Relaxed crystal structures

BeHgSn2As4 (I-42m), relaxed in r2SCAN+rVV10:
{"group": "I-42m", "cell": {"a": 5.87, "c": 11.473}, "sites": [["Be", "2a", 0, 0, 0], ["Hg", "2b", 0, 0, 0.5], ["Sn", "4d", 0, 0.5, 0.25], ["As", "8i", 0.2234, 0.2234, 0.1115]]}

BeZnSn2As4 (I-42m), relaxed in r2SCAN+rVV10:
{"group": "I-42m", "cell": {"a": 5.759, "c": 11.313}, "sites": [["Be", "2a", 0, 0, 0], ["Zn", "2b", 0, 0, 0.5], ["Sn", "4d", 0, 0.5, 0.25], ["As", "8i", 0.2364, 0.2364, 0.1064]]}

BeCdSn2Sb4 (I-42m), relaxed in r2SCAN+rVV10:
{"group": "I-42m", "cell": {"a": 6.326, "c": 12.329}, "sites": [["Be", "2a", 0, 0, 0], ["Cd", "2b", 0, 0, 0.5], ["Sn", "4d", 0, 0.5, 0.25], ["Sb", "8i", 0.2274, 0.2274, 0.1103]]}

BeCdPb2As4 (I-42m), relaxed in r2SCAN+rVV10:
{"group": "I-42m", "cell": {"a": 6.017, "c": 11.514}, "sites": [["Be", "2a", 0, 0, 0], ["Cd", "2b", 0, 0, 0.5], ["Pb", "4d", 0, 0.5, 0.25], ["As", "8i", 0.2241, 0.2241, 0.1051]]}

BeCdGe2As4 (I-42m), relaxed in r2SCAN+rVV10:
{"group": "I-42m", "cell": {"a": 5.628, "c": 11.147}, "sites": [["Be", "2a", 0, 0, 0], ["Cd", "2b", 0, 0, 0.5], ["Ge", "4d", 0, 0.5, 0.25], ["As", "8i", 0.2247, 0.2247, 0.1207]]}

BeCdGe2As4 (I-4), relaxed in r2SCAN+rVV10:
{"group": "I-4", "cell": {"a": 5.639, "c": 11.158}, "sites": [["Be", "2a", 0, 0, 0], ["Ge", "2b", 0, 0, 0.5], ["Cd", "2c", 0, 0.5, 0.25], ["Ge", "2d", 0, 0.5, 0.75], ["As", "8g", 0.2495, 0.2252, 0.1151]]}
